Relaxed point defects in YAl3B4O12 (R32)

Each is one defect in a periodic cell, named by the atoms that it adds and removes. Nearby atoms may have rearranged, and its site needn't be the most stable one. Unless it was free, the lattice is the bulk crystal's, which may come from another functional.

One O vacancy (Al18B24O71Y6, charge +2), loosely relaxed in r2SCAN:
119
Lattice="0 10.723 2.4082 -9.2864 5.3615 -2.4082 0 -5.3615 9.6329" pbc="T T T"
O -8.562 7.043 -1.021
Al -6.709 4.484 0.02
B -4.187 5.23 0.736
O -6.483 2.95 1.037
O -3.437 4.148 0.993
O -8.108 12.197 1.046
O -8.609 9.003 1.055
B -2.605 0.882 1.215
O -1.866 2.046 1.195
O -0.665 4.124 1.187
O -5.454 5.349 1.195
B -9.273 5.372 1.206
O -7.886 5.357 1.204
O -0.77 6.518 1.175
O -1.994 8.569 1.185
B -7.269 8.909 1.233
B -2.589 9.828 1.205
O -6.492 10.063 1.155
O -5.361 12.23 1.197
B -8.676 13.426 1.218
O -8.035 14.625 1.316
O -6.555 7.75 1.371
O -3.94 9.869 1.394
Al -0.514 2.667 2.415
Y -4.645 2.753 2.443
Al -6.699 6.233 2.42
Y -9.285 10.728 2.447
Al -5.167 10.769 2.442
Al -1.86 7.251 2.52
O -8.591 3.621 3.45
O -1.858 5.663 3.4
O -8.122 6.823 3.46
O -3.234 8.017 3.534
O -3.961 11.699 3.485
O -0.685 -1.181 3.613
B -4.124 0.019 3.595
O -0.681 1.206 3.615
O -1.901 3.305 3.591
B -7.235 3.564 3.613
B -2.578 4.506 3.59
O -6.519 4.744 3.593
O -5.311 6.84 3.574
B -8.756 8.026 3.601
B -4.628 8.04 3.58
O -5.308 9.243 3.611
O -6.567 11.316 3.581
B -7.225 12.532 3.603
O -0.776 8.108 3.651
O -8.116 9.227 3.745
O -1.901 10.437 3.746
O -3.5 1.222 3.766
O -6.511 2.41 3.772
O -3.925 4.458 3.778
O -8.583 12.502 3.758
Al -6.74 0.887 4.764
Al -2.07 1.798 4.802
Al -5.161 5.359 4.808
Al -2.046 8.96 4.844
Al -6.713 9.827 4.8
O -1.896 0.273 5.839
O -3.948 6.3 5.85
O -6.538 8.311 5.846
O -3.48 9.54 5.845
O -8.097 1.488 5.863
O -1.913 -2.061 6.022
B -2.61 -0.871 6.024
B -8.747 2.687 5.989
B -4.65 2.66 6.035
O -3.268 2.656 6.044
O -0.851 2.669 6.012
O -5.346 3.853 6.006
O -6.53 5.973 6.023
B -2.589 6.246 6.002
B -7.248 7.153 6.005
O -1.897 7.441 5.996
O -7.927 10.719 5.992
O -5.504 10.711 6.02
O -5.329 1.443 6.08
O -8.147 3.905 6.137
O -1.869 5.089 6.143
O -3.975 -0.918 6.206
O -8.606 7.085 6.173
Al -5.348 -0.124 7.093
Y -0.057 0.005 7.183
Al -2.056 3.559 7.195
Al -6.738 4.489 7.172
Y -4.655 8.052 7.159
Al -0.526 8.054 7.218
O -6.576 2.975 8.224
O -3.434 4.194 8.245
O -8.652 8.918 8.292
O -3.249 -2.728 8.424
O -0.839 -2.721 8.413
O -5.266 -1.436 8.437
O -6.431 0.639 8.425
B -7.22 1.786 8.407
O -1.909 2.036 8.416
O -0.699 4.144 8.405
O -7.917 5.386 8.413
B -4.084 5.391 8.377
B -0.022 5.355 8.402
O -0.713 6.553 8.399
B -7.294 8.867 8.391
O -6.626 10.083 8.36
O -5.47 5.292 8.458
O -3.496 6.601 8.55
O -1.884 -0.312 8.619
O -6.516 7.758 8.56
B -2.445 0.88 8.877
Y -0.017 -5.337 9.626
Al -2.016 -1.876 9.62
O -3.659 0.971 9.623
Al -0.534 2.687 9.596
Y -4.854 3.047 9.619
Al -6.703 6.242 9.618
Al -2.057 7.141 9.606
O -1.823 5.571 10.629
B -0.008 -0.029 10.825
B -4.623 8.033 10.826

One O vacancy (Al18B24O71Y6), loosely relaxed in r2SCAN:
119
Lattice="0 10.723 2.4082 -9.2864 5.3615 -2.4082 0 -5.3615 9.6329" pbc="T T T"
O -8.525 7.091 -1.066
Al -6.678 4.481 -0.006
O -6.512 2.944 1.027
O -8.572 8.952 1.014
O -8.119 12.222 1.034
O -1.854 2.052 1.146
O -3.467 4.124 1.051
B -2.586 0.881 1.175
O -0.685 4.159 1.161
O -5.476 5.323 1.225
B -4.099 5.328 1.204
B -9.277 5.355 1.176
O -7.892 5.362 1.182
B -7.209 8.914 1.173
O -6.554 10.129 1.194
O -5.343 12.219 1.187
B -8.744 13.431 1.177
O -3.469 6.533 1.347
O -6.469 7.771 1.33
O -3.962 9.791 1.327
O -8.095 14.633 1.329
Y -4.665 2.683 2.407
Al -0.502 2.669 2.368
Al -6.697 6.245 2.392
Al -2.054 7.154 2.387
Y -9.265 10.712 2.38
Al -5.172 10.725 2.387
O -8.59 3.607 3.444
O -1.844 5.631 3.431
O -8.125 6.821 3.438
O -3.945 11.672 3.43
O -0.682 -1.206 3.584
B -4.122 -0.017 3.598
O -0.687 1.19 3.572
O -1.889 3.281 3.574
B -7.232 3.553 3.609
B -2.574 4.48 3.586
O -6.527 4.738 3.59
O -5.337 6.845 3.598
B -8.763 8.021 3.596
B -4.644 8.042 3.59
O -3.259 8.033 3.583
O -0.838 8.073 3.57
O -5.333 9.242 3.601
O -6.541 11.325 3.605
B -7.233 12.519 3.597
O -3.49 1.19 3.737
O -3.931 4.438 3.749
O -8.135 9.229 3.745
O -1.88 10.445 3.748
O -6.513 2.396 3.773
O -8.589 12.463 3.753
Al -6.711 0.874 4.829
Al -2.064 1.79 4.77
Al -5.169 5.362 4.793
Al -2.063 8.926 4.794
Al -6.719 9.833 4.799
O -1.885 0.255 5.791
O -8.129 1.491 5.848
O -3.944 6.292 5.843
O -6.554 8.311 5.838
O -3.486 9.504 5.846
O -1.892 -2.08 5.986
B -2.598 -0.897 5.964
O -5.315 1.487 6.044
O -0.859 2.639 6.018
B -8.753 2.697 5.992
B -4.644 2.696 5.995
O -3.264 2.697 5.964
O -5.343 3.886 5.99
O -6.558 5.978 5.994
B -2.582 6.236 5.991
B -7.273 7.157 5.985
O -1.883 7.426 5.98
O -7.921 10.699 6.013
O -5.504 10.695 6.033
O -3.955 -0.955 6.134
O -1.859 5.083 6.144
O -8.638 7.093 6.14
O -8.123 3.898 6.159
Y -0.078 -0.02 7.21
Al -2.089 3.556 7.189
Al -6.707 4.496 7.2
Y -4.69 8.018 7.201
Al -0.52 8.033 7.203
Al -5.066 0.025 7.251
O -3.508 4.174 8.227
O -8.615 8.982 8.249
B -2.793 0.834 8.345
O -6.473 2.99 8.257
O -3.255 -2.7 8.406
O -0.847 -2.652 8.379
O -5.296 -1.462 8.435
B -7.166 1.825 8.432
O -2.072 2.047 8.393
O -0.722 4.131 8.402
B -0.018 5.333 8.409
O -7.91 5.373 8.413
O -5.502 5.417 8.382
B -4.126 5.381 8.397
O -0.704 6.536 8.403
B -7.254 8.944 8.433
O -1.969 -0.262 8.547
O -6.398 0.671 8.492
O -6.574 10.143 8.466
O -3.475 6.572 8.561
O -6.529 7.791 8.578
Y -0.014 -5.338 9.609
Al -2.067 -1.793 9.597
Y -4.561 2.622 9.577
Al -0.564 2.664 9.608
Al -6.708 6.26 9.616
Al -2.06 7.154 9.604
O -1.868 5.625 10.655
B -0.004 0.001 10.808
O -0.703 1.197 10.81
O -1.934 3.273 10.791
B -2.604 4.481 10.806
B -4.634 8.044 10.822

One O vacancy (Al18B24O71Y6, charge -2), loosely relaxed in r2SCAN:
119
Lattice="0 10.723 2.4082 -9.2864 5.3615 -2.4082 0 -5.3615 9.6329" pbc="T T T"
O -8.552 7.066 -1.095
Al -6.63 4.515 -0.046
B -3.902 5.546 0.812
O -6.496 2.944 0.993
O -3.339 4.225 1.044
O -8.553 8.943 1
O -8.115 12.231 1.04
O -5.417 5.357 1.103
B -2.606 0.895 1.193
O -1.881 2.071 1.18
O -0.645 4.142 1.156
B -9.252 5.364 1.181
O -7.87 5.366 1.164
O -0.727 6.541 1.217
B -7.184 8.903 1.153
B -2.608 9.847 1.216
O -6.564 10.138 1.192
O -5.346 12.209 1.171
B -8.736 13.439 1.207
O -6.451 7.773 1.327
O -1.858 8.692 1.299
O -3.955 9.777 1.338
O -8.091 14.643 1.324
O -3.515 6.639 1.651
Y -4.62 2.912 2.298
Al -6.617 6.231 2.343
Al -0.489 2.665 2.363
Y -9.211 10.708 2.403
Al -5.164 10.715 2.373
Al -2.066 7.173 2.48
O -8.108 6.778 3.427
O -3.962 11.689 3.426
O -8.575 3.633 3.45
O -6.448 4.705 3.518
O -1.774 5.639 3.506
O -0.663 -1.197 3.606
B -4.138 0.037 3.566
O -0.677 1.192 3.572
O -1.849 3.294 3.605
B -7.213 3.551 3.579
B -2.528 4.503 3.623
O -5.34 6.858 3.648
B -8.763 7.959 3.607
B -4.632 8.045 3.623
O -0.828 8.076 3.649
O -5.338 9.241 3.601
O -6.582 11.302 3.567
B -7.221 12.525 3.593
O -3.531 1.262 3.683
O -6.518 2.382 3.714
O -3.252 8.065 3.71
O -8.152 9.185 3.743
O -3.876 4.463 3.807
O -1.88 10.464 3.761
O -8.58 12.486 3.767
Al -6.708 0.871 4.788
Al -2.09 1.786 4.759
Al -5.151 5.371 4.796
Al -2.056 8.957 4.845
Al -6.732 9.816 4.785
O -1.931 0.237 5.723
O -8.126 1.487 5.82
O -6.6 8.294 5.833
O -3.928 6.273 5.876
O -3.47 9.565 5.869
O -1.86 -2.073 6.024
B -2.615 -0.915 5.951
O -5.326 1.488 5.95
B -8.752 2.69 5.985
B -4.653 2.691 5.963
O -3.27 2.701 5.954
O -5.353 3.885 5.974
O -6.574 5.968 5.984
B -2.562 6.219 6.035
B -7.315 7.133 5.977
O -1.894 7.433 6.045
O -7.944 10.684 5.979
O -5.518 10.677 6.004
O -3.969 -1.014 6.097
O -0.865 2.558 6.083
O -8.138 3.899 6.146
O -8.682 7.06 6.147
O -1.829 5.066 6.177
Y -0.206 -0.016 7.212
Al -4.959 0.089 7.247
Al -2.125 3.491 7.246
Al -6.717 4.486 7.197
Y -4.712 8.026 7.177
Al -0.507 8.037 7.225
O -6.514 2.991 8.242
O -3.529 4.187 8.217
O -8.616 8.955 8.233
O -3.258 -2.727 8.409
O -0.846 -2.685 8.396
O -5.293 -1.478 8.389
O -6.432 0.662 8.411
B -7.187 1.819 8.39
O -0.746 4.108 8.429
B -0.04 5.31 8.409
O -7.911 5.396 8.41
O -5.519 5.433 8.362
B -4.142 5.381 8.395
O -0.71 6.524 8.413
B -7.253 8.946 8.401
O -6.576 10.137 8.403
O -2.015 -0.343 8.469
O -2.211 2.045 8.549
B -3.071 0.673 8.563
O -3.495 6.585 8.559
O -6.525 7.795 8.569
Y -4.463 2.428 9.531
Al -2.056 -1.791 9.591
Al -0.643 2.627 9.639
Al -6.706 6.266 9.608
Al -2.078 7.146 9.609
O -1.883 5.638 10.655
B -0.005 0 10.823
B -4.635 8.036 10.8
Y -0.022 5.342 11.985

One O vacancy (Al18B24O71Y6, charge -1, atomic moments summing to 0.6 μB), loosely relaxed in r2SCAN:
119
Lattice="0 10.723 2.4082 -9.2864 5.3615 -2.4082 0 -5.3615 9.6329" pbc="T T T"
O -8.531 7.072 -1.083
Al -6.658 4.5 -0.021
O -6.497 2.946 1.015
O -3.41 4.178 1.033
O -8.562 8.94 0.999
O -8.112 12.233 1.035
B -4.04 5.424 1.064
B -2.596 0.891 1.18
O -1.871 2.068 1.156
O -0.671 4.151 1.153
O -5.452 5.335 1.182
B -9.264 5.359 1.175
O -7.88 5.367 1.176
O -0.721 6.55 1.195
O -1.896 8.663 1.23
B -7.194 8.906 1.158
B -2.616 9.843 1.193
O -6.573 10.14 1.203
O -5.345 12.215 1.181
B -8.734 13.441 1.192
O -6.455 7.773 1.324
O -3.966 9.778 1.33
O -8.088 14.645 1.326
O -3.493 6.59 1.557
Al -0.493 2.663 2.359
Y -4.632 2.777 2.37
Al -6.665 6.247 2.374
Al -2.051 7.171 2.446
Y -9.222 10.708 2.382
Al -5.169 10.715 2.377
O -8.578 3.61 3.446
O -8.118 6.804 3.431
O -3.953 11.682 3.425
O -1.801 5.635 3.475
O -0.67 -1.202 3.594
B -4.13 0.002 3.588
O -0.683 1.189 3.566
O -1.871 3.284 3.58
B -7.218 3.551 3.595
B -2.547 4.492 3.605
O -6.494 4.726 3.56
O -5.34 6.855 3.624
B -8.767 7.995 3.602
B -4.637 8.047 3.609
O -0.827 8.08 3.61
O -5.335 9.244 3.605
O -6.554 11.317 3.597
B -7.222 12.524 3.598
O -3.513 1.22 3.709
O -6.504 2.389 3.745
O -3.254 8.053 3.655
O -8.145 9.211 3.746
O -3.901 4.453 3.774
O -1.88 10.459 3.757
O -8.58 12.473 3.759
Al -6.704 0.87 4.813
Al -2.076 1.787 4.761
Al -5.16 5.368 4.791
Al -2.055 8.943 4.82
Al -6.725 9.824 4.796
O -1.906 0.239 5.741
O -8.125 1.492 5.83
O -6.587 8.301 5.838
B -2.605 -0.913 5.948
O -3.269 2.707 5.948
O -3.931 6.277 5.856
O -3.476 9.53 5.858
O -1.869 -2.08 6.004
O -5.318 1.489 6.004
O -0.865 2.602 6.049
B -8.752 2.695 5.987
B -4.65 2.699 5.973
O -5.351 3.89 5.98
O -6.568 5.976 5.99
B -2.566 6.226 6.01
B -7.303 7.144 5.981
O -1.885 7.429 6.011
O -7.933 10.693 5.999
O -5.511 10.676 6.03
O -3.962 -0.996 6.106
O -8.671 7.073 6.14
O -8.131 3.9 6.152
O -1.837 5.073 6.159
Al -5.003 0.041 7.247
Y -0.139 -0.03 7.197
Al -2.11 3.53 7.21
Al -6.714 4.496 7.201
Y -4.708 8.012 7.19
Al -0.511 8.031 7.211
O -6.496 2.997 8.248
O -3.524 4.182 8.216
O -8.616 8.971 8.239
O -3.257 -2.709 8.405
O -0.846 -2.672 8.386
O -5.297 -1.469 8.418
B -2.931 0.772 8.389
B -7.168 1.826 8.415
O -0.737 4.117 8.415
B -0.03 5.32 8.41
O -7.916 5.389 8.413
O -5.512 5.43 8.369
B -4.136 5.381 8.399
O -0.709 6.527 8.407
B -7.255 8.951 8.425
O -1.991 -0.295 8.489
O -6.379 0.684 8.473
O -2.177 2.048 8.462
O -6.579 10.149 8.454
O -3.484 6.579 8.562
O -6.529 7.799 8.577
Y -4.488 2.471 9.531
Al -2.063 -1.782 9.581
Al -0.609 2.647 9.624
Al -6.705 6.264 9.611
Al -2.071 7.15 9.605
O -1.882 5.632 10.656
B -0.009 0.002 10.814
B -4.635 8.04 10.811
Y -0.016 5.362 12.003

One O vacancy (Al18B24O71Y6, charge +1, atomic moments summing to 0.5 μB), loosely relaxed in r2SCAN:
119
Lattice="0 10.723 2.4082 -9.2864 5.3615 -2.4082 0 -5.3615 9.6329" pbc="T T T"
Y -9.284 5.36 -2.407
B -7.237 7.147 -1.201
O -8.592 7.097 -1.026
Al -6.586 4.383 -0.142
Al -2.083 3.57 -0.004
Al -6.705 11.597 -0.004
O -6.543 2.987 1.038
O -3.568 4.165 1.017
O -8.603 8.981 1.039
O -8.111 12.205 1.053
B -2.586 0.882 1.21
O -1.919 2.091 1.218
O -0.715 4.169 1.197
O -5.621 5.365 1.199
B -4.202 5.363 1.2
B -0.012 5.362 1.2
O -0.71 6.555 1.196
B -7.25 8.912 1.211
O -6.538 10.091 1.208
O -5.332 12.192 1.199
B -8.748 13.404 1.213
O -3.567 6.559 1.382
O -6.551 7.737 1.369
O -3.945 9.797 1.362
O -8.11 14.611 1.396
Y -4.642 2.644 2.422
Al -0.536 2.706 2.392
Al -2.079 7.15 2.391
Al -5.165 10.724 2.406
Al -6.589 6.338 2.547
O -8.58 3.636 3.433
O -1.885 5.64 3.449
O -8.113 6.832 3.422
O -3.942 11.643 3.454
O -0.686 -1.203 3.62
B -4.098 -0.003 3.609
B -0.115 0.008 3.614
O -0.69 1.216 3.606
O -1.901 3.297 3.62
B -7.227 3.581 3.61
B -2.602 4.487 3.613
O -6.542 4.784 3.623
B -8.747 8.043 3.596
B -4.615 8.078 3.638
O -3.242 8.066 3.602
O -0.838 8.051 3.603
O -5.329 9.253 3.616
O -6.529 11.358 3.611
B -7.243 12.535 3.604
O -5.291 6.869 3.679
O -3.456 1.196 3.77
O -6.504 2.43 3.766
O -3.96 4.424 3.77
O -8.105 9.24 3.753
O -1.847 10.466 3.786
O -8.596 12.468 3.771
Al -6.702 0.893 4.807
Al -2.078 1.819 4.837
Y -0.012 5.361 4.812
Al -2.063 8.918 4.798
Al -6.702 9.847 4.815
Al -5.147 5.35 4.861
O -1.848 0.274 5.847
O -8.11 1.479 5.87
O -3.929 6.291 5.882
O -6.508 8.322 5.864
O -3.469 9.515 5.856
O -1.878 -2.07 6.025
B -2.57 -0.877 6.009
O -5.331 1.485 6.007
B -8.748 2.681 6.026
B -4.642 2.684 6.024
O -3.259 2.687 6.029
O -0.837 2.677 6.017
O -5.336 3.878 6.036
O -6.527 5.977 6.042
B -2.572 6.242 6.031
B -7.226 7.167 6.03
O -1.884 7.439 6.018
B -9.278 10.718 6.022
O -7.895 10.727 6.015
O -5.478 10.738 6.006
O -3.928 -0.922 6.155
O -8.116 3.887 6.174
O -1.848 5.092 6.183
O -8.586 7.109 6.171
Al -5.149 0.012 7.179
Y -0.012 -0.001 7.236
Al -2.05 3.572 7.232
Al -6.708 4.474 7.234
Y -4.64 8.039 7.233
Al -0.518 8.023 7.243
O -3.963 0.943 8.27
O -6.513 2.934 8.274
O -3.463 4.167 8.274
O -8.591 8.968 8.281
O -3.242 -2.709 8.428
O -0.84 -2.687 8.441
O -5.289 -1.506 8.356
O -6.552 0.58 8.416
B -2.602 0.882 8.423
O -1.896 2.067 8.416
O -0.679 4.158 8.429
O -5.488 5.34 8.448
O -7.915 5.354 8.434
B -4.106 5.365 8.434
O -0.684 6.556 8.437
B -7.229 8.915 8.418
O -6.531 10.108 8.405
O -1.89 -0.276 8.578
O -3.477 6.569 8.594
O -6.51 7.762 8.581
Y -4.645 2.722 9.617
Al -0.526 2.675 9.629
Al -2.045 7.148 9.638
O -1.852 5.618 10.683
O -1.918 3.269 10.82
B -2.588 4.475 10.833
B -4.614 8.005 10.803
